Relaxed structures from a DFT study of Rh on Ir's site in Ir (Fm-3m)

They can include metastable forms and reference structures, such as a clean host or a free molecule. Learned potentials proposed many of the starting structures, and made any amorphous part.

A periodic cell (Ir215Rh), relaxed in r2SCAN:
216
Lattice="0 11.5368 11.5368 11.5368 0 11.5368 11.5368 11.5368 0" pbc="T T T"
Rh 0 0 0
Ir 1.924 1.924 0
Ir 3.844 3.844 0
Ir 5.768 5.768 0
Ir 7.693 7.693 0
Ir 9.613 9.613 0
Ir 1.924 0 1.924
Ir 0 1.924 1.924
Ir 3.845 1.923 1.923
Ir 1.923 3.845 1.923
Ir 5.769 3.846 1.923
Ir 3.846 5.769 1.923
Ir 7.691 5.768 1.923
Ir 5.768 7.691 1.923
Ir 9.614 7.691 1.923
Ir 7.691 9.614 1.923
Ir 11.537 9.613 1.924
Ir 9.613 11.537 1.924
Ir 3.844 0 3.844
Ir 1.923 1.923 3.845
Ir 5.769 1.923 3.846
Ir 0 3.844 3.844
Ir 3.845 3.845 3.845
Ir 7.691 3.846 3.846
Ir 1.923 5.769 3.846
Ir 5.768 5.768 3.846
Ir 9.614 5.768 3.846
Ir 3.846 7.691 3.846
Ir 7.691 7.691 3.845
Ir 11.537 7.693 3.844
Ir 5.768 9.614 3.846
Ir 9.614 9.614 3.845
Ir 13.46 9.614 3.845
Ir 7.693 11.537 3.844
Ir 11.537 11.537 3.84
Ir 9.614 13.46 3.845
Ir 5.768 0 5.768
Ir 3.846 1.923 5.769
Ir 7.691 1.923 5.768
Ir 1.923 3.846 5.769
Ir 5.768 3.846 5.768
Ir 9.614 3.846 5.768
Ir 0 5.768 5.768
Ir 3.846 5.768 5.768
Ir 7.691 5.768 5.768
Ir 11.537 5.768 5.768
Ir 1.923 7.691 5.768
Ir 5.768 7.691 5.768
Ir 9.614 7.691 5.769
Ir 13.46 7.691 5.769
Ir 3.846 9.614 5.768
Ir 7.691 9.614 5.769
Ir 11.537 9.614 5.768
Ir 15.383 9.614 5.769
Ir 5.768 11.537 5.768
Ir 9.614 11.537 5.768
Ir 13.459 11.537 5.768
Ir 7.691 13.46 5.769
Ir 11.537 13.459 5.768
Ir 9.614 15.383 5.769
Ir 7.693 0 7.693
Ir 5.768 1.923 7.691
Ir 9.614 1.923 7.691
Ir 3.846 3.846 7.691
Ir 7.691 3.845 7.691
Ir 11.537 3.844 7.693
Ir 1.923 5.768 7.691
Ir 5.768 5.768 7.691
Ir 9.614 5.769 7.691
Ir 13.46 5.769 7.691
Ir 0 7.693 7.693
Ir 3.845 7.691 7.691
Ir 7.691 7.691 7.691
Ir 11.537 7.691 7.691
Ir 15.382 7.691 7.691
Ir 1.923 9.614 7.691
Ir 5.769 9.614 7.691
Ir 9.614 9.614 7.691
Ir 13.459 9.614 7.691
Ir 17.305 9.614 7.691
Ir 3.844 11.537 7.693
Ir 7.691 11.537 7.691
Ir 11.537 11.537 7.691
Ir 15.382 11.537 7.691
Ir 5.769 13.46 7.691
Ir 9.614 13.459 7.691
Ir 13.459 13.459 7.691
Ir 7.691 15.382 7.691
Ir 11.537 15.382 7.691
Ir 9.614 17.305 7.691
Ir 9.613 0 9.613
Ir 7.691 1.923 9.614
Ir 11.537 1.924 9.613
Ir 5.768 3.846 9.614
Ir 9.614 3.845 9.614
Ir 13.46 3.845 9.614
Ir 3.846 5.768 9.614
Ir 7.691 5.769 9.614
Ir 11.537 5.768 9.614
Ir 15.383 5.769 9.614
Ir 1.923 7.691 9.614
Ir 5.769 7.691 9.614
Ir 9.614 7.691 9.614
Ir 13.459 7.691 9.614
Ir 17.305 7.691 9.614
Ir 0 9.613 9.613
Ir 3.845 9.614 9.614
Ir 7.691 9.614 9.614
Ir 11.537 9.614 9.614
Ir 15.383 9.614 9.614
Ir 19.228 9.614 9.614
Ir 1.924 11.537 9.613
Ir 5.768 11.537 9.614
Ir 9.614 11.537 9.614
Ir 13.46 11.537 9.614
Ir 17.305 11.537 9.614
Ir 3.845 13.46 9.614
Ir 7.691 13.459 9.614
Ir 11.537 13.46 9.614
Ir 15.383 13.459 9.614
Ir 5.769 15.383 9.614
Ir 9.614 15.383 9.614
Ir 13.459 15.383 9.614
Ir 7.691 17.305 9.614
Ir 11.537 17.305 9.614
Ir 9.614 19.228 9.614
Ir 9.613 1.924 11.537
Ir 7.693 3.844 11.537
Ir 11.537 3.84 11.537
Ir 5.768 5.768 11.537
Ir 9.614 5.768 11.537
Ir 13.459 5.768 11.537
Ir 3.844 7.693 11.537
Ir 7.691 7.691 11.537
Ir 11.537 7.691 11.537
Ir 15.382 7.691 11.537
Ir 1.924 9.613 11.537
Ir 5.768 9.614 11.537
Ir 9.614 9.614 11.537
Ir 13.46 9.614 11.537
Ir 17.305 9.614 11.537
Ir 3.84 11.537 11.537
Ir 7.691 11.537 11.537
Ir 11.537 11.537 11.537
Ir 15.383 11.537 11.537
Ir 19.234 11.537 11.537
Ir 5.768 13.459 11.537
Ir 9.614 13.46 11.537
Ir 13.46 13.46 11.537
Ir 17.305 13.459 11.537
Ir 7.691 15.382 11.537
Ir 11.537 15.383 11.537
Ir 15.382 15.382 11.537
Ir 9.614 17.305 11.537
Ir 13.459 17.305 11.537
Ir 11.537 19.234 11.537
Ir 9.614 3.845 13.46
Ir 7.691 5.769 13.46
Ir 11.537 5.768 13.459
Ir 5.769 7.691 13.46
Ir 9.614 7.691 13.459
Ir 13.459 7.691 13.459
Ir 3.845 9.614 13.46
Ir 7.691 9.614 13.459
Ir 11.537 9.614 13.46
Ir 15.383 9.614 13.459
Ir 5.768 11.537 13.459
Ir 9.614 11.537 13.46
Ir 13.46 11.537 13.46
Ir 17.305 11.537 13.459
Ir 7.691 13.459 13.459
Ir 11.537 13.46 13.46
Ir 15.383 13.459 13.459
Ir 19.228 13.46 13.46
Ir 9.614 15.383 13.459
Ir 13.459 15.383 13.459
Ir 17.305 15.383 13.46
Ir 11.537 17.305 13.459
Ir 15.383 17.305 13.46
Ir 13.46 19.228 13.46
Ir 9.614 5.769 15.383
Ir 7.691 7.691 15.382
Ir 11.537 7.691 15.382
Ir 5.769 9.614 15.383
Ir 9.614 9.614 15.383
Ir 13.459 9.614 15.383
Ir 7.691 11.537 15.382
Ir 11.537 11.537 15.383
Ir 15.382 11.537 15.382
Ir 9.614 13.459 15.383
Ir 13.459 13.459 15.383
Ir 17.305 13.46 15.383
Ir 11.537 15.382 15.382
Ir 15.382 15.382 15.382
Ir 19.228 15.382 15.382
Ir 13.46 17.305 15.383
Ir 17.305 17.305 15.382
Ir 15.382 19.228 15.382
Ir 9.614 7.691 17.305
Ir 7.691 9.614 17.305
Ir 11.537 9.614 17.305
Ir 9.614 11.537 17.305
Ir 13.459 11.537 17.305
Ir 11.537 13.459 17.305
Ir 15.383 13.46 17.305
Ir 13.46 15.383 17.305
Ir 17.305 15.382 17.305
Ir 15.382 17.305 17.305
Ir 19.228 17.305 17.305
Ir 17.305 19.228 17.305
Ir 9.614 9.614 19.228
Ir 11.537 11.537 19.234
Ir 13.46 13.46 19.228
Ir 15.382 15.382 19.228
Ir 17.305 17.305 19.228
Ir 19.228 19.228 19.228
